Relaxed structures from a DFT study of these cases:
- an O vacancy with added 2 H near the interface of amorphous Al2O3 on amorphous InGaZnO4
- an O vacancy near the interface of amorphous Al2O3 on amorphous InGaZnO4

They can include metastable forms and reference structures, such as a clean host or a free molecule. Learned potentials proposed many of the starting structures, and made any amorphous part.

A periodic cell (Al52Ga20H2In20O157Zn20, charge +2), relaxed in r2SCAN:
271
Lattice="11 0 0 0 11 0 0 0 25.6374" pbc="T T T"
Ga 8.294 3.659 0.18
O 7.608 9.485 0.248
O 0.275 9.929 0.227
H 8.597 6.114 0.374
In 2.589 3.965 0.469
O 5.696 7.196 0.478
Zn 6.801 0.141 0.744
Zn 3.569 0.567 0.731
O 8.931 5.403 0.943
In 3.645 7.614 1.022
Ga 5.685 5.332 1.099
O 1.474 7.749 1.053
In 9.442 9.123 1.103
O 5.861 3.277 1.22
O 3.832 5.458 1.221
In 0.105 6.182 1.242
O 3.07 2.251 1.627
O 9.102 2.836 1.586
Zn 0.021 2.868 1.628
O 3.377 9.815 1.591
O 0.373 0.955 1.711
Zn 1.506 9.694 1.822
O 0.921 4.456 2.19
O 5.643 0.345 2.265
O 9.707 7.484 2.514
Ga 5.846 2.125 2.608
O 8.84 10.538 2.589
O 6.425 5.622 2.84
O 4.406 7.741 3.05
Ga 10.423 0.303 3.142
Zn 8.433 5.928 3.096
Ga 2.905 2.042 3.44
Zn 8.88 2.876 3.516
O 0.454 9.705 3.478
In 4.365 9.923 3.482
O 1.129 6.707 3.591
O 7.22 1.996 3.809
O 4.644 2.704 3.906
Zn 5.051 4.732 4.035
Ga 1.36 4.857 3.982
Ga 10.814 7.951 3.963
O 2.932 0.353 4.102
O 9.328 4.587 4.218
Zn 2.957 7.123 4.215
In 6.087 7.409 4.341
O 10.1 1.519 4.444
O 1.682 2.995 4.367
O 6.162 9.476 4.421
In 7.606 10.962 4.396
O 3.232 5.197 4.545
O 7.986 6.929 5.001
Zn 1.673 10.155 5.013
O 3.056 8.819 5.112
O 6.233 4.199 5.521
Ga 5.723 2.405 5.553
Zn 0.121 2.791 5.641
O 10.728 8.059 5.745
O 8.943 10.155 5.782
O 0.824 4.86 5.852
In 8.308 4.985 5.977
O 6.666 0.943 6.069
O 5.11 6.796 6.112
In 2.769 4.007 6.347
O 4.119 2.292 6.559
Zn 0.325 6.476 6.743
In 8.771 8.239 6.696
O 0.987 10.679 6.75
In 3.942 8.262 6.953
In 9.941 0.439 7.071
Zn 2.759 0.867 7.092
O 9.711 2.566 7.093
O 1.476 2.489 7.16
Zn 5.654 5.37 7.395
O 9.439 6.25 7.38
O 4.203 10.353 7.352
O 1.84 7.572 7.582
O 7.433 4.438 7.8
O 7.021 8.777 7.789
In 6.381 10.813 7.779
Ga 0.911 9.171 7.854
O 3.978 4.488 7.987
O 10.181 8.909 8.448
O 8.371 0.373 8.488
In 8.03 2.562 8.548
Ga 4.349 2.701 8.528
O 6.016 1.892 8.645
In 0.229 3.071 8.769
Zn 8.531 5.535 9.03
O 3.294 1.147 9.085
O 4.216 8.273 9.073
O 10.872 1.002 9.258
O 5.933 6.067 9.289
O 1.961 9.701 9.343
Ga 3.867 10.165 9.261
O 9.449 3.847 9.645
Zn 2.267 7.529 9.578
In 6.321 8.119 9.656
O 5.649 10.398 9.912
Zn 1.583 0.509 9.964
O 1.654 3.903 10.001
Ga 9.996 7.947 10.065
O 8.322 7.096 10.206
O 4.496 3.387 10.373
Ga 4.695 5.252 10.356
O 0.475 6.927 10.366
In 9.327 0.22 10.472
Zn 5.972 1.394 10.566
O 7.902 1.77 10.679
O 3.188 6.349 10.781
Ga 2.832 2.991 11.175
O 9.753 9.363 11.274
O 2.084 1.376 11.575
In 1.194 5.332 11.608
In 9.143 3.069 11.702
O 3.419 9.32 11.776
O 5.414 5.886 12.032
Zn 7.498 6.368 11.967
Ga 4.229 7.473 11.969
O 5.929 8.419 11.97
O 5.155 1.211 12.268
O 10.978 3.639 12.288
Zn 5.066 10.296 12.274
O 10.061 1.004 12.429
O 8.11 4.66 12.47
O 2.793 4.168 12.565
Ga 0.859 1.24 12.909
Ga 9.809 8.925 13.079
O 8.315 7.766 13.248
Ga 2.297 9.106 13.254
Zn 4.336 4.837 13.422
O 0.549 8.268 13.39
O 3.239 7.351 13.491
O 0.556 5.603 13.634
Ga 5.942 2.003 13.682
O 7.808 2.188 13.752
Ga 6.693 8.439 13.79
O 1.494 10.741 13.797
O 5.868 3.806 14.025
O 6.27 10.196 14.048
Al 0.044 3.982 14.087
Al 7.72 4.078 14.086
O 0.747 2.341 14.345
Al 0.647 6.986 14.626
O 9.519 9.992 14.552
In 9.312 1.103 14.78
O 9.404 3.806 14.864
O 7.441 5.585 15.072
O 3.081 9.243 15.078
O 5.721 7.611 15.232
O 4.109 5.689 15.32
Al 3.619 7.512 15.302
O 5.33 1.443 15.378
Al 1.887 10.451 15.531
O 10.208 7.261 15.592
O 1.962 6.768 15.735
Al 6.19 10.922 15.655
O 3.043 3.368 15.768
Al 5.798 5.712 15.837
O 0.667 4.234 16
Al 2.446 5.033 16.047
Al 8.656 6.499 16.028
Al 9.819 9.002 16.029
Al 1.374 2.486 16.054
O 7.828 0.313 16.225
O 2.213 0.964 16.278
O 8.179 8.257 16.331
O 0.464 9.678 16.342
Al 4.586 2.764 16.374
O 10.496 1.866 16.53
Al 9.785 3.574 16.678
O 5.713 4.115 16.782
O 5.539 9.756 16.799
Al 6.515 8.22 16.929
O 8.933 5.165 17.201
O 8.048 2.829 17.252
O 3.949 7.661 17.277
O 6.632 6.394 17.39
Al 7.259 4.357 17.613
Al 7.883 1.165 17.772
O 2.513 5.193 17.826
Al 4.182 9.306 17.82
O 2.738 10.178 17.756
O 4.271 1.933 17.894
O 1.533 2.568 18.036
Al 0.993 9.584 18.048
Al 2.62 1.042 18.105
Al 2.73 6.86 18.318
O 10.325 3.523 18.497
O 10.185 9.091 18.531
Al 10.866 1.783 18.607
Al 1.175 4.286 18.649
O 1.38 7.95 18.559
O 6.469 0.553 18.679
O 6.764 8.508 18.714
O 0.843 0.196 18.827
O 9.295 0.826 18.769
O 0.15 5.738 18.933
Al 7.218 6.797 19.144
Al 9.471 5.047 19.211
O 7.464 4.749 19.336
O 8.955 6.83 19.329
Al 10.7 7.441 19.256
Al 5.083 1.53 19.432
O 4.566 9.339 19.622
Al 9.481 10.297 19.627
Al 6.386 9.966 19.773
O 3.337 0.908 19.878
O 3.48 6.724 19.936
O 1.947 4.198 20.333
O 0.446 1.911 20.444
O 5.959 2.824 20.416
O 5.978 6.41 20.378
O 7.99 10.188 20.495
Al 0.955 0.193 20.701
Al 4.856 7.762 20.747
Al 6.183 4.646 20.764
O 5.544 0.349 20.926
O 9.774 4.698 20.948
O 2.077 9.752 20.861
Al 3.745 10.469 20.854
O 0.08 7.486 20.994
Al 2.971 5.461 21.056
O 10.434 10.357 21.073
Al 1.318 2.982 21.463
O 6.199 8.806 21.479
Al 6.65 1.687 21.673
O 4.411 4.582 21.696
Al 1.637 8.127 21.734
Al 0.054 5.775 21.788
O 3.628 8.191 22.016
O 1.817 6.272 22.112
Al 7.622 9.615 22.115
O 8.257 2.37 22.182
O 7.189 4.826 22.302
Al 8.88 4.164 22.384
O 1 0.433 22.532
O 2.725 2.373 22.472
O 0.497 3.978 22.631
Al 4.17 3.285 22.875
Al 10.602 10.225 22.854
O 3.838 10.737 22.865
O 7.21 0.194 22.995
O 9.065 9.065 22.981
O 5.527 2.107 23.056
O 9.821 5.946 23.096
Al 2.442 0.826 23.327
O 0.752 8.825 23.256
H 5.179 6.433 23.49
Al 3.941 8.936 23.533
Al 5.494 0.199 23.65
Al 6.606 5.765 23.691
Al 8.568 1.529 23.752
Al 9.338 7.476 23.751
O 9.978 0.504 24.151
O 9.314 3.56 24.156
O 7.623 7.157 24.211
O 5.524 9.375 24.179
Al 0.094 3.945 24.314
O 4.128 3.503 24.627
O 2.878 8.387 24.757
O 2.156 0.537 24.988
Al 1.049 8.454 25.008
O 7.478 1.98 25.122
Al 5.711 2.693 25.119
O 6.688 4.612 25.078
Al 6.583 8.299 25.12
O 0.996 5.153 25.225
O 5.195 0.892 25.26
O 0.586 2.578 25.314
O 10.26 7.667 25.267
Al 0.424 0.757 25.483

A periodic cell (Al52Ga20H2In20O157Zn20, charge +2), relaxed in r2SCAN:
271
Lattice="11 0 0 0 11 0 0 0 25.6374" pbc="T T T"
O 7.629 9.403 0.174
O 0.296 9.912 0.247
Ga 8.148 3.504 0.354
In 2.599 3.957 0.507
H 8.622 6.059 0.616
O 5.737 7.193 0.616
Zn 3.512 0.529 0.681
Zn 6.709 10.951 0.763
O 5.971 3.126 1.132
Ga 5.72 5.325 1.05
O 8.985 5.334 1.145
In 3.632 7.563 1.087
O 1.461 7.741 1.123
In 9.448 9.096 1.133
O 3.869 5.409 1.26
In 0.122 6.153 1.271
O 3.063 2.21 1.614
O 3.361 9.782 1.564
O 9.029 2.731 1.723
Zn 10.952 2.84 1.683
O 0.37 0.92 1.766
Zn 1.491 9.698 1.863
O 0.942 4.411 2.18
O 5.614 0.273 2.27
O 9.705 7.483 2.544
Ga 5.834 2.06 2.579
O 8.815 10.509 2.594
O 6.427 5.532 2.837
Zn 8.453 5.853 3.145
O 4.367 7.695 3.092
Ga 10.395 0.272 3.181
Ga 2.881 2.001 3.428
O 0.436 9.682 3.514
In 4.331 9.87 3.486
Zn 8.829 2.81 3.647
O 1.111 6.659 3.617
O 7.158 1.931 3.844
O 4.629 2.661 3.868
Zn 5.048 4.673 4.007
Ga 1.363 4.816 3.99
Ga 10.809 7.925 3.988
O 2.912 0.313 4.091
O 9.362 4.514 4.288
Zn 2.935 7.078 4.277
In 6.08 7.336 4.336
O 1.648 2.95 4.351
O 6.131 9.405 4.413
In 7.562 10.886 4.399
O 10.076 1.436 4.543
O 3.233 5.146 4.547
O 7.98 6.867 5.008
Zn 1.658 10.139 5.041
O 3.03 8.793 5.134
Ga 5.731 2.359 5.527
O 6.233 4.157 5.518
Zn 0.119 2.813 5.659
O 10.725 8.027 5.771
O 8.919 10.092 5.766
O 0.847 4.841 5.873
In 8.309 4.944 6.018
O 6.654 0.89 6.076
O 5.089 6.77 6.118
In 2.785 3.982 6.359
O 4.127 2.268 6.548
In 8.771 8.202 6.721
Zn 0.332 6.451 6.769
O 0.958 10.671 6.763
In 9.911 0.456 6.975
In 3.943 8.251 6.967
Zn 2.76 0.853 7.104
O 9.703 2.588 7.093
O 1.481 2.474 7.17
Zn 5.652 5.354 7.397
O 9.441 6.221 7.406
O 4.196 10.337 7.365
O 1.832 7.569 7.602
O 7.416 4.419 7.829
O 7.02 8.753 7.798
In 6.386 10.791 7.797
Ga 0.892 9.168 7.876
O 3.987 4.465 7.996
O 8.395 0.367 8.459
Ga 4.365 2.682 8.531
O 10.168 8.887 8.477
In 8.038 2.546 8.565
O 6.026 1.871 8.653
In 0.232 3.069 8.778
O 3.308 1.137 9.088
Zn 8.519 5.522 9.058
O 4.219 8.261 9.086
O 10.881 1.016 9.274
O 5.939 6.064 9.289
Ga 3.867 10.15 9.281
O 1.957 9.7 9.354
Zn 2.268 7.522 9.586
O 9.45 3.838 9.659
In 6.327 8.11 9.669
O 5.661 10.381 9.917
Zn 1.591 0.516 9.959
O 1.653 3.927 9.998
Ga 9.994 7.943 10.101
O 8.322 7.089 10.228
O 4.506 3.386 10.379
Ga 4.705 5.249 10.356
O 0.48 6.934 10.39
In 9.344 0.202 10.452
Zn 5.983 1.377 10.57
O 7.915 1.744 10.679
O 3.198 6.344 10.785
Ga 2.835 3.016 11.166
O 9.742 9.362 11.305
O 2.094 1.401 11.561
In 1.193 5.343 11.62
In 9.149 3.053 11.711
O 3.445 9.322 11.754
O 5.423 5.883 12.034
Zn 7.509 6.374 11.986
Ga 4.244 7.47 11.967
O 5.95 8.412 11.985
O 5.168 1.207 12.271
O 10.987 3.641 12.295
Zn 5.085 10.291 12.288
O 10.066 1.004 12.43
O 8.12 4.659 12.465
O 2.786 4.175 12.575
Ga 0.863 1.273 12.885
Ga 9.819 8.95 13.123
Ga 2.31 9.116 13.227
O 8.34 7.763 13.284
Zn 4.338 4.837 13.42
O 0.563 8.294 13.397
O 3.24 7.361 13.48
O 0.531 5.636 13.639
Ga 5.96 2.008 13.674
O 7.826 2.2 13.745
O 1.535 10.772 13.744
Ga 6.718 8.45 13.801
O 5.875 3.812 14.023
O 6.296 10.207 14.047
Al 0.051 4.002 14.089
Al 7.728 4.087 14.083
O 0.722 2.336 14.35
Al 0.654 7.018 14.64
O 9.532 10.002 14.605
In 9.343 1.112 14.765
O 9.409 3.826 14.862
O 3.118 9.273 15.044
O 7.451 5.6 15.064
O 5.722 7.62 15.225
O 4.114 5.707 15.311
Al 3.635 7.537 15.287
O 5.343 1.454 15.368
Al 1.933 10.501 15.468
O 10.24 7.307 15.642
O 3.057 3.39 15.745
O 1.981 6.79 15.738
Al 6.213 10.94 15.651
Al 5.803 5.726 15.821
Al 1.389 2.51 16.045
O 0.682 4.256 15.969
Al 2.456 5.049 16.038
Al 8.674 6.538 15.99
Al 9.843 9.046 16.136
O 7.845 0.356 16.214
O 2.246 0.997 16.257
Al 4.603 2.788 16.349
O 8.169 8.27 16.319
O 0.53 9.727 16.278
O 10.511 1.893 16.544
Al 9.793 3.603 16.663
O 5.726 4.134 16.762
O 5.558 9.773 16.788
Al 6.509 8.223 16.918
O 8.957 5.213 17.184
O 8.064 2.882 17.25
O 3.961 7.694 17.268
O 6.628 6.396 17.389
Al 7.261 4.41 17.601
O 2.792 10.237 17.749
Al 7.888 1.214 17.752
O 2.508 5.203 17.822
Al 4.211 9.334 17.827
O 4.295 1.984 17.882
O 1.554 2.598 18.02
Al 1.063 9.654 17.965
Al 2.661 1.091 18.093
Al 2.718 6.885 18.272
O 10.145 9.155 18.341
O 10.357 3.577 18.468
O 1.38 8.009 18.459
O 6.474 0.588 18.639
Al 10.876 1.809 18.559
Al 1.178 4.302 18.67
O 6.725 8.514 18.706
O 0.852 0.217 18.785
O 9.294 0.869 18.756
O 0.181 5.808 18.929
Al 9.486 5.111 19.127
Al 7.223 6.815 19.142
Al 10.714 7.528 19.122
O 7.509 4.803 19.322
O 8.976 6.9 19.29
Al 5.109 1.585 19.421
O 4.561 9.39 19.634
Al 9.488 10.321 19.565
Al 6.379 10.013 19.736
O 3.357 0.97 19.875
O 3.456 6.731 19.894
O 0.422 1.925 20.386
O 5.978 2.887 20.422
O 1.871 4.196 20.387
O 5.999 6.431 20.402
O 8.002 10.141 20.444
Al 0.976 0.219 20.651
Al 4.829 7.78 20.699
Al 6.258 4.688 20.826
O 2.112 9.795 20.846
O 5.599 0.414 20.887
O 9.855 4.744 20.856
O 0.106 7.705 20.853
Al 3.767 10.556 20.903
Al 2.925 5.48 21.038
O 10.453 10.376 21.004
Al 1.19 2.978 21.509
O 6.147 8.824 21.471
Al 10.91 6.065 21.571
Al 6.558 1.75 21.727
O 4.388 4.682 21.733
Al 1.673 8.212 21.724
O 1.677 6.265 22.036
O 3.591 8.117 22.009
Al 7.601 9.568 22.049
O 8.312 2.125 22.227
Al 9.151 3.772 22.174
O 7.448 4.667 22.224
O 1.007 0.477 22.481
O 2.625 2.549 22.561
O 10.968 3.506 22.685
O 3.846 10.946 22.741
Al 10.635 10.247 22.789
Al 4.14 3.407 22.933
O 9.057 9.118 22.924
O 9.86 6.173 22.97
O 7.054 0.033 23.061
O 5.601 2.377 23.096
Al 2.443 0.9 23.303
O 0.723 8.826 23.262
Al 4.153 7.886 23.637
Al 8.397 1.132 23.745
H 4.973 6.513 23.747
Al 5.337 10.768 23.685
Al 7.753 5.339 23.824
Al 9.445 7.623 23.762
O 9.941 0.371 24.127
O 5.428 9.064 24.187
O 9.078 4.096 24.27
O 7.778 7.068 24.261
Al 10.9 3.929 24.383
O 4.097 3.449 24.706
O 2.846 8.096 24.751
O 2.081 0.657 24.97
Al 5.688 2.532 25.004
Al 1.073 8.42 25.029
O 7.515 1.891 25.079
Al 6.627 8.123 25.116
O 5.182 0.728 25.178
O 6.764 4.66 25.165
O 0.983 5.05 25.2
O 10.31 7.656 25.305
O 0.172 2.516 25.361
Al 0.348 0.732 25.5

A periodic cell (Al52Ga20H2In20O157Zn20), relaxed in r2SCAN:
271
Lattice="11 0 0 0 11 0 0 0 25.6374" pbc="T T T"
O 0.317 9.9 0.141
Ga 8.242 3.634 0.214
O 7.615 9.469 0.212
H 8.59 6.077 0.35
In 2.545 3.911 0.475
O 5.646 7.098 0.45
Zn 3.587 0.53 0.711
Zn 7.056 0.233 0.819
O 8.917 5.358 0.91
In 9.473 9.102 1.047
O 5.849 3.207 1.131
Ga 5.649 5.238 1.094
In 3.575 7.514 1.107
O 1.416 7.754 1.092
O 3.802 5.376 1.266
In 0.073 6.154 1.289
O 3.359 9.772 1.549
O 3.079 2.201 1.635
Zn 0.01 2.842 1.626
O 9.1 2.805 1.586
O 0.359 0.919 1.671
Zn 1.474 9.713 1.814
O 0.942 4.42 2.175
O 5.757 0.292 2.315
O 8.736 10.655 2.357
O 9.637 7.482 2.496
Ga 5.782 2.122 2.575
O 6.403 5.547 2.81
Ga 10.325 0.292 3.065
Zn 8.384 5.93 3.144
O 4.323 7.682 3.076
Ga 2.836 2.038 3.449
O 0.351 9.709 3.433
Zn 8.857 2.907 3.522
In 4.247 9.875 3.488
O 1.045 6.694 3.577
O 7.191 2.061 3.745
O 4.589 2.691 3.888
Zn 5.017 4.718 4.021
Ga 1.338 4.855 3.983
Ga 10.735 7.957 3.961
O 2.834 0.334 4.064
In 7.357 10.933 4.148
O 9.385 4.598 4.208
Zn 2.868 7.108 4.264
O 10.1 1.49 4.423
O 1.613 3 4.374
In 6.006 7.346 4.385
O 6 9.408 4.466
O 3.203 5.191 4.552
O 7.92 6.856 5.01
Zn 1.556 10.186 5.025
O 2.923 8.827 5.097
O 8.786 10.062 5.424
Ga 5.649 2.438 5.547
O 6.201 4.212 5.525
Zn 0.117 2.987 5.686
O 10.663 8.113 5.749
O 6.528 0.902 5.913
O 0.849 4.959 5.879
In 8.356 4.9 6.017
O 4.996 6.824 6.16
In 9.738 0.6 6.437
In 2.77 4.117 6.438
O 4.069 2.361 6.596
In 8.67 8.247 6.597
O 0.815 10.789 6.723
Zn 0.284 6.557 6.789
O 9.575 2.744 6.888
In 3.818 8.319 6.953
Zn 2.655 0.964 7.131
O 1.427 2.592 7.21
O 4.092 10.427 7.317
Zn 5.658 5.432 7.402
O 9.406 6.305 7.404
O 1.718 7.719 7.633
In 6.31 10.839 7.66
O 7.382 4.467 7.831
O 7.02 8.838 7.785
Ga 0.791 9.341 7.913
O 8.412 0.451 8.095
O 4.006 4.538 8.073
In 8.051 2.572 8.492
O 6.038 1.882 8.618
Ga 4.38 2.731 8.569
O 10.089 9.061 8.627
In 0.238 3.112 8.862
Zn 8.504 5.547 9.041
O 3.275 1.213 9.133
O 4.161 8.356 9.067
Ga 3.834 10.254 9.229
O 5.928 6.152 9.293
O 1.915 9.806 9.373
O 10.886 1.176 9.584
O 9.403 3.822 9.63
Zn 2.251 7.642 9.607
In 6.293 8.188 9.657
O 5.645 10.422 9.841
In 9.314 10.905 9.94
O 1.747 3.916 10.018
Zn 1.585 0.556 10.137
Ga 9.991 7.909 10.149
Ga 4.695 5.29 10.327
O 8.321 7.083 10.251
O 4.573 3.417 10.402
O 0.506 6.947 10.406
Zn 6.079 1.302 10.548
O 8.031 1.498 10.572
O 3.207 6.414 10.775
Ga 2.912 2.994 11.199
O 9.786 9.385 11.314
In 1.28 5.359 11.596
O 2.18 1.405 11.727
In 9.175 2.839 11.669
O 3.386 9.356 11.833
O 5.446 5.927 12.023
Zn 7.529 6.26 11.951
Ga 4.235 7.51 11.979
O 5.899 8.49 11.975
O 10.942 3.725 12.149
O 5.216 1.231 12.253
Zn 5.029 10.33 12.339
O 8.13 4.517 12.409
O 2.86 4.219 12.546
O 10.134 1.14 12.803
Ga 0.958 1.295 13.076
Ga 9.807 8.909 13.094
O 8.316 7.718 13.232
Ga 2.292 9.118 13.314
Zn 4.378 4.891 13.414
O 0.564 8.254 13.432
O 3.264 7.348 13.515
Ga 5.938 2.035 13.696
O 0.669 5.564 13.698
O 7.79 2.187 13.823
Ga 6.706 8.432 13.756
Al 0.002 3.98 13.891
O 1.514 10.754 13.913
O 5.88 3.839 14.043
Al 7.767 4.051 14.067
O 6.28 10.187 14.062
O 0.999 2.606 14.348
O 9.497 9.909 14.588
Al 0.687 6.966 14.663
In 9.314 1.036 14.784
O 9.491 3.87 14.847
O 7.48 5.559 15.06
O 3.117 9.235 15.111
O 5.752 7.601 15.224
O 4.14 5.692 15.346
Al 3.668 7.509 15.316
O 5.331 1.436 15.384
O 10.238 7.217 15.618
Al 1.939 10.435 15.636
Al 6.208 10.92 15.658
O 3.075 3.388 15.846
Al 5.837 5.669 15.824
O 2.001 6.774 15.786
Al 8.681 6.463 16.036
Al 1.399 2.521 16.102
Al 2.502 5.047 16.105
Al 9.839 8.955 16.052
O 7.849 0.274 16.234
O 2.238 0.99 16.306
O 10.537 1.862 16.433
Al 4.605 2.747 16.404
O 0.716 4.253 16.411
O 8.207 8.209 16.37
O 0.474 9.657 16.377
Al 9.853 3.564 16.672
O 5.746 4.085 16.789
O 5.558 9.753 16.8
Al 6.52 8.198 16.917
O 8.083 2.795 17.215
O 8.938 5.132 17.213
O 3.993 7.676 17.289
O 6.639 6.372 17.381
Al 7.291 4.306 17.61
O 2.736 10.164 17.721
Al 7.927 1.145 17.763
Al 4.205 9.321 17.829
O 4.295 1.911 17.917
O 2.623 5.206 17.877
Al 2.64 1.036 18.14
O 1.541 2.515 18.116
Al 0.99 9.565 18.081
Al 2.759 6.88 18.308
O 10.292 3.467 18.53
Al 1.145 4.306 18.468
O 1.39 7.936 18.572
O 10.191 9.064 18.554
O 6.505 0.548 18.651
Al 10.902 1.777 18.714
O 6.757 8.491 18.711
O 9.336 0.8 18.767
O 0.86 0.16 18.878
O 0.122 5.731 18.86
Al 7.221 6.777 19.126
Al 9.473 5.018 19.201
O 7.465 4.709 19.332
O 8.949 6.805 19.349
Al 10.701 7.412 19.258
Al 5.115 1.511 19.449
O 4.58 9.354 19.628
Al 9.512 10.281 19.649
Al 6.412 9.979 19.752
O 3.35 0.88 19.893
O 3.485 6.751 19.924
O 1.887 4.236 20.292
O 5.973 6.388 20.349
O 5.935 2.817 20.45
O 0.445 1.869 20.509
O 8.012 10.16 20.494
Al 0.997 0.153 20.745
Al 6.17 4.626 20.747
Al 4.869 7.768 20.685
O 5.592 0.351 20.876
O 9.781 4.676 20.937
O 2.119 9.713 20.88
Al 3.789 10.479 20.933
Al 2.949 5.465 21.002
O 0.108 7.443 20.99
O 10.462 10.323 21.095
Al 1.322 3.013 21.438
O 6.212 8.765 21.481
O 4.394 4.643 21.706
Al 6.588 1.665 21.771
Al 0.071 5.745 21.793
Al 1.667 8.117 21.752
O 3.672 8.129 22.011
O 1.841 6.256 22.129
Al 7.614 9.609 22.114
O 8.242 2.333 22.19
O 7.187 4.855 22.279
Al 8.873 4.151 22.361
O 2.712 2.409 22.45
O 1.04 0.38 22.566
O 0.486 3.982 22.632
O 3.906 10.873 22.764
Al 4.139 3.337 22.882
Al 10.628 10.198 22.878
O 7.061 0.119 23.007
O 9.063 9.053 22.983
O 5.596 2.344 23.106
O 9.794 5.916 23.079
Al 2.507 0.824 23.304
O 0.76 8.773 23.259
H 5.141 6.502 23.513
Al 4.174 8.018 23.637
Al 6.643 5.739 23.695
Al 9.335 7.457 23.732
Al 5.408 10.858 23.735
Al 8.647 1.621 23.79
O 9.988 0.504 24.137
O 9.298 3.508 24.142
O 7.609 7.134 24.207
O 5.439 9.116 24.212
Al 0.08 3.946 24.317
O 4.063 3.498 24.642
O 2.868 7.975 24.734
O 2.193 0.562 24.97
Al 5.674 2.593 25.007
O 6.669 4.596 25.04
Al 1.059 8.352 24.995
O 7.501 1.926 25.147
O 5.203 0.796 25.218
O 0.955 5.157 25.233
O 10.258 7.623 25.239
Al 6.608 8.236 25.217
O 0.582 2.572 25.301
Al 0.459 0.738 25.447
